Relaxed surfaces of IrGa (Pm-3m)

Miller indices refer to the conventional cell with roughly a = 3.0 Å. A slab's termination, or an adsorbate's site, needn't be the most stable one. Unless it was free, the lattice is the bulk crystal's, which may come from another functional.

A (110) slab (7 Ga and 7 Ir atoms), relaxed in r2SCAN:
14
Lattice="3.0262 0 0 0 4.2798 0 0 0 27.1593" pbc="T T F"
Ga 1.513 2.14 6.94
Ir 0 0 7.289
Ga 1.513 0 9.275
Ir 0 2.14 9.404
Ga 1.513 2.14 11.436
Ir 0 0 11.484
Ga 1.513 0 13.58
Ir 0 2.14 13.58
Ir 0 0 15.676
Ga 1.513 2.14 15.723
Ir 0 2.14 17.755
Ga 1.513 0 17.884
Ir 0 0 19.87
Ga 1.513 2.14 20.219

A (100) slab (10 Ga and 10 Ir atoms), relaxed in r2SCAN:
20
Lattice="4.2798 0 0 0 4.2798 0 0 0 29.4512" pbc="T T F"
Ga 2.14 0 7.401
Ir 0 0 8.737
Ir 2.14 2.14 8.737
Ga 0 2.14 10.026
Ga 2.14 0 10.204
Ir 0 0 11.735
Ir 2.14 2.14 11.735
Ga 2.14 0 13.214
Ga 0 2.14 13.182
Ir 0 0 14.726
Ir 2.14 2.14 14.726
Ga 0 2.14 16.237
Ga 2.14 0 16.27
Ir 0 0 17.716
Ir 2.14 2.14 17.716
Ga 0 2.14 19.247
Ga 2.14 0 19.425
Ir 0 0 20.714
Ir 2.14 2.14 20.714
Ga 0 2.14 22.05

A (210) slab (24 Ga and 24 Ir atoms), relaxed in r2SCAN:
48
Lattice="6.0525 0 0 0 6.7669 0 0 0 30.5605" pbc="T T F"
Ga 1.513 6.366 7.349
Ir 3.076 1.405 8.09
Ir 6.003 1.405 8.09
Ga 4.539 3.471 8.168
Ga 1.513 3.338 8.29
Ir 0.014 5.25 9.162
Ir 3.012 5.25 9.162
Ga 4.539 0.498 9.838
Ga 1.513 0.636 9.911
Ir 3.032 2.671 10.655
Ir 6.047 2.671 10.655
Ga 1.513 4.683 11.145
Ga 4.539 4.679 11.167
Ir 3.028 6.716 11.925
Ir 6.05 6.716 11.925
Ga 1.513 2.008 12.571
Ga 4.539 1.995 12.565
Ir 0.001 4.048 13.278
Ir 3.025 4.048 13.278
Ga 1.513 6.07 13.919
Ga 4.539 6.071 13.923
Ir 0 1.344 14.611
Ir 3.026 1.344 14.611
Ga 1.513 3.384 15.284
Ga 4.539 3.383 15.277
Ir 0 5.423 15.95
Ir 3.026 5.423 15.95
Ga 1.513 0.696 16.637
Ga 4.539 0.696 16.642
Ir 3.028 2.719 17.282
Ir 6.051 2.719 17.282
Ga 1.513 4.772 17.996
Ga 4.539 4.759 17.989
Ir 0.002 0.051 18.636
Ir 3.024 0.051 18.636
Ga 1.513 2.088 19.394
Ga 4.539 2.083 19.416
Ir 0.005 4.096 19.906
Ir 3.021 4.096 19.906
Ga 4.539 6.131 20.65
Ga 1.513 6.269 20.722
Ir 3.04 1.517 21.399
Ir 6.038 1.517 21.399
Ga 4.539 3.429 22.271
Ga 1.513 3.296 22.393
Ir 0.049 5.362 22.47
Ir 2.977 5.362 22.47
Ga 4.539 0.401 23.212

A (211) slab (26 Ga and 26 Ir atoms), relaxed in r2SCAN:
52
Lattice="5.2416 0 0 0 8.5595 0 0 0 30.381" pbc="T T F"
Ga 2.616 8.558 7.22
Ir 0.043 0 7.508
Ga 0.868 2.219 8.236
Ga 0.868 6.342 8.24
Ir 3.45 2.039 8.538
Ir 3.451 6.521 8.542
Ga 4.38 4.279 8.747
Ir 1.637 4.28 9.578
Ir 1.722 0 9.819
Ga 4.34 0 9.761
Ga 2.602 2.212 10.845
Ga 2.599 6.349 10.849
Ir 5.228 2.151 10.949
Ir 5.226 6.41 10.954
Ga 0.829 4.281 12.005
Ga 0.833 -0.001 12.137
Ir 3.453 4.282 12.181
Ir 3.466 8.558 12.184
Ga 4.353 2.146 13.328
Ga 4.346 6.414 13.343
Ir 1.73 2.143 13.364
Ir 1.724 6.417 13.37
Ir 0.01 4.283 14.579
Ga 2.616 4.282 14.564
Ga 2.605 8.557 14.586
Ir 5.232 8.557 14.599
Ga 0.89 2.143 15.795
Ir 3.504 2.143 15.782
Ga 0.878 6.417 15.817
Ir 3.484 6.417 15.802
Ir 1.77 4.283 17.011
Ga 4.39 4.285 17.038
Ir 1.764 8.557 17.017
Ga 4.383 8.553 17.053
Ir 0.028 2.141 18.197
Ga 2.661 2.141 18.244
Ir 0.042 6.418 18.2
Ga 2.665 6.419 18.376
Ir 3.51 4.289 19.427
Ir 3.508 8.549 19.432
Ga 0.896 4.351 19.531
Ga 0.893 8.487 19.536
Ir 1.772 2.14 20.562
Ga 4.396 2.139 20.62
Ir 1.858 6.419 20.803
Ga 4.356 6.42 21.634
Ir 0.045 0.101 21.843
Ir 0.043 4.179 21.839
Ga 2.626 4.358 22.141
Ga 2.627 8.481 22.145
Ir 3.452 2.14 22.873
Ga 0.879 2.141 23.161
